Relaxed surfaces of Ba2Ra2O7 (C2/m)

Miller indices refer to the conventional cell with roughly a = 13.3 Å, b = 3.9 Å, c = 7.7 Å, beta = 90.8°. A slab's termination, or an adsorbate's site, needn't be the most stable one. Unless it was free, the lattice is the bulk crystal's, which may come from another functional.

A (101) slab (8 Ba, 28 O and 8 Ra atoms), relaxed in r2SCAN+rVV10 with the first 22 atoms held:
44
Lattice="3.8739 0 0 0 15.4443 0 0 0 27.4729" pbc="T T F"
O 1.937 1.93 11.33
O 1.937 5.827 11.299
O 1.937 13.519 11.36
Ra 0 3.908 11.983
Ba 0 7.77 12.07
O 1.937 9.666 12.067
Ba 0 11.562 12.064
Ra 0 15.423 12.15
O 1.937 1.958 12.803
O 1.937 5.812 12.774
O 1.937 13.505 12.835
O 0 11.605 14.638
O 0 3.853 14.699
O 0 7.708 14.67
Ra 1.937 9.687 15.323
O 0 0 15.406
Ba 1.937 1.896 15.403
Ba 1.937 13.549 15.409
Ra 1.937 5.757 15.489
O 0 7.736 16.142
O 0 11.591 16.113
O 0 3.839 16.174
O 0 0.103 7.931
O 0 7.694 7.996
O 0 11.558 7.984
Ra 1.937 13.572 8.678
Ba 1.937 1.986 8.794
Ba 1.937 5.767 8.795
Ra 1.937 9.631 8.815
O 0 3.882 9.024
O 0 0.061 9.423
O 0 7.699 9.481
O 0 11.591 9.473
O 1.937 1.967 17.992
O 1.937 9.604 18.05
O 1.937 13.519 18
O 1.937 5.783 18.449
Ra 0 0.035 18.658
Ba 0 3.899 18.678
Ba 0 7.68 18.679
Ra 0 11.539 18.795
O 1.937 1.972 19.477
O 1.937 9.563 19.542
O 1.937 13.552 19.489

A (31-1) slab (8 Ba, 28 O and 8 Ra atoms), relaxed in r2SCAN+rVV10 with the first 22 atoms held:
44
Lattice="8.6439 0 0 2.6232 8.4512 0 0 0 24.1735" pbc="T T F"
O 0 0 10.719
O 3.759 0.475 10.708
Ba 1.723 2.092 10.744
Ra 6.138 2.078 10.695
O 8.398 3.75 10.706
O 4.015 3.773 10.727
O 2.87 4.701 10.733
O 7.252 4.679 10.712
Ra 5.129 6.373 10.743
Ba 9.544 6.359 10.695
O 7.508 7.976 10.731
Ba 0.013 0.033 13.429
O 5.495 2.6 13.442
Ra 7.874 4.203 13.43
O 10.134 5.875 13.441
O 8.988 6.803 13.447
Ra 4.242 0.046 13.478
O 6.621 1.65 13.466
O 1.736 2.125 13.454
Ba 3.459 4.217 13.479
O 5.752 5.897 13.462
O 4.606 6.826 13.467
O 6.677 1.586 8.02
O 5.538 2.519 8.004
Ra 3.467 4.142 8.022
O 5.729 5.823 8.028
O 4.581 6.755 8.024
Ra 7.086 8.299 7.984
Ba 0.018 0.007 8.116
O 2.293 1.634 8.073
O 1.161 2.592 8.051
Ba 7.824 4.258 8.081
O 9.25 6.462 8.184
O 3.754 4.114 15.99
O 8.088 0.491 16.1
Ba 1.719 2.117 16.058
O 8.422 3.821 16.149
O 7.274 4.752 16.145
Ba 5.179 6.318 16.093
O 3.199 7.984 16.123
O 3.703 0.539 16.154
Ra 5.917 2.277 16.19
Ra 9.536 6.434 16.152
O 7.466 8.057 16.17

A (001) slab (8 Ba, 28 O and 8 Ra atoms), relaxed in r2SCAN+rVV10 with the first 18 atoms held:
44
Lattice="6.9492 0 0 2.1595 7.4407 0 0 0 31.3744" pbc="T T F"
O 0.893 1.758 13.405
O 1.973 5.478 13.405
Ra 5.344 0.466 13.83
Ra 6.424 4.186 13.83
O 3.921 2.896 14.098
O 5 6.616 14.098
O 4.618 2.694 15.382
O 5.697 6.414 15.382
Ba 2.091 1.41 15.687
Ba 3.171 5.13 15.687
O 6.925 0.007 16.638
O 8.005 3.727 16.638
Ba 5.891 2.324 17.589
Ba 6.97 6.045 17.589
O 3.364 1.041 17.894
O 4.444 4.761 17.894
O 4.061 0.838 19.178
O 5.141 4.559 19.178
Ba 1.728 1.449 8.219
O 6.957 0.26 9.28
O 1.041 3.436 9.34
Ba 7.199 5.942 9.828
O 3.411 0.939 9.98
Ba 5.766 2.404 10.078
O 4.566 4.838 10.071
O 4.031 0.726 11.302
O 5.212 4.655 11.404
Ra 2.628 3.278 11.666
Ra 3.717 6.969 11.657
O 8.184 5.675 12.149
O 7.069 1.993 12.185
Ra 2.637 3.255 19.461
Ra 3.703 7.002 19.482
O 7.085 1.917 19.82
O 8.217 5.753 19.949
O 0.865 1.682 21.095
O 1.944 5.591 21.254
Ra 6.507 4.107 21.404
Ra 5.086 0.584 21.609
O 3.987 3.107 21.82
O 5.082 6.404 21.814
O 4.706 2.9 23.115
O 5.798 6.18 23.112
Ba 3.478 5.126 23.216

A (001) slab (8 Ba, 28 O and 8 Ra atoms), relaxed in r2SCAN+rVV10 with the first 22 atoms held:
44
Lattice="6.9492 0 0 2.1595 7.4407 0 0 0 31.3744" pbc="T T F"
O 0.893 1.758 12.454
O 1.973 5.478 12.454
Ra 5.344 0.466 12.879
Ra 6.424 4.186 12.879
O 3.921 2.896 13.147
O 5 6.616 13.147
O 4.618 2.694 14.431
O 5.697 6.414 14.431
Ba 2.091 1.41 14.736
Ba 3.171 5.13 14.736
O 6.925 0.007 15.687
O 8.005 3.727 15.687
Ba 5.891 2.324 16.638
Ba 6.97 6.045 16.638
O 3.364 1.041 16.943
O 4.444 4.761 16.943
O 4.061 0.838 18.227
O 5.141 4.559 18.227
Ra 2.638 3.268 18.496
Ra 3.718 6.989 18.496
O 7.088 1.977 18.92
O 8.168 5.697 18.92
O 6.644 0.054 8.692
Ba 5.835 2.25 8.993
Ba 6.876 6.183 9.041
O 3.45 1.091 9.136
O 4.465 4.678 9.145
O 5.181 4.511 10.444
O 4.083 0.869 10.47
Ra 3.614 6.997 10.565
Ra 2.758 3.256 10.879
O 7.147 2.064 11.191
O 8.15 5.602 11.202
O 0.835 1.67 20.184
O 1.991 5.573 20.172
Ra 5.223 0.478 20.496
Ra 6.527 4.178 20.81
O 3.898 2.865 20.904
O 4.96 6.664 20.93
O 4.531 2.643 22.239
O 5.676 6.497 22.23
Ba 3.265 4.992 22.333
Ba 2.146 1.484 22.382
O 1.338 3.68 22.682

A (101) slab (12 Ba, 42 O and 12 Ra atoms), relaxed in r2SCAN+rVV10 with the first 22 atoms held:
66
Lattice="3.8739 0 0 0 15.4443 0 0 0 34.151" pbc="T T F"
O 0 11.605 14.638
O 0 3.853 14.699
O 0 7.708 14.67
Ra 1.937 9.687 15.323
O 0 0 15.406
Ba 1.937 1.896 15.403
Ba 1.937 13.549 15.409
Ra 1.937 5.757 15.489
O 0 7.736 16.142
O 0 11.591 16.113
O 0 3.839 16.174
O 1.937 1.939 17.977
O 1.937 9.632 18.038
O 1.937 13.487 18.009
Ra 0 0.021 18.662
Ba 0 3.883 18.748
O 1.937 5.778 18.745
Ba 0 7.674 18.742
Ra 0 11.536 18.829
O 1.937 1.925 19.452
O 1.937 9.618 19.513
O 1.937 13.514 19.482
O 0 0.121 7.925
O 0 7.68 7.99
O 0 11.558 7.971
Ra 1.937 13.57 8.666
Ba 1.937 1.976 8.8
Ba 1.937 5.773 8.795
Ra 1.937 9.631 8.833
O 0 3.882 9.059
O 0 0.064 9.418
O 0 7.681 9.475
O 0 11.603 9.459
O 1.937 1.899 11.344
O 1.937 5.855 11.31
O 1.937 13.521 11.345
Ra 0 3.905 11.961
O 1.937 9.666 11.967
Ba 0 11.555 12.038
Ba 0 7.765 12.057
Ra 0 15.423 12.16
O 1.937 1.934 12.813
O 1.937 5.839 12.782
O 1.937 13.488 12.819
O 0 3.844 21.338
O 0 7.734 21.332
O 0 15.384 21.369
Ra 1.937 5.8 21.991
Ba 1.937 9.667 22.113
Ba 1.937 13.458 22.094
Ra 1.937 1.873 22.19
O 0 11.557 22.184
O 0 3.879 22.807
O 0 7.702 22.806
O 0 15.368 22.841
O 1.937 5.714 24.733
O 1.937 9.619 24.692
O 1.937 13.542 24.676
O 1.937 1.897 25.092
Ra 0 11.592 25.318
Ba 0 0.006 25.356
Ba 0 3.803 25.351
Ra 0 7.653 25.485
O 1.937 5.658 26.226
O 1.937 9.664 26.18
O 1.937 13.543 26.161
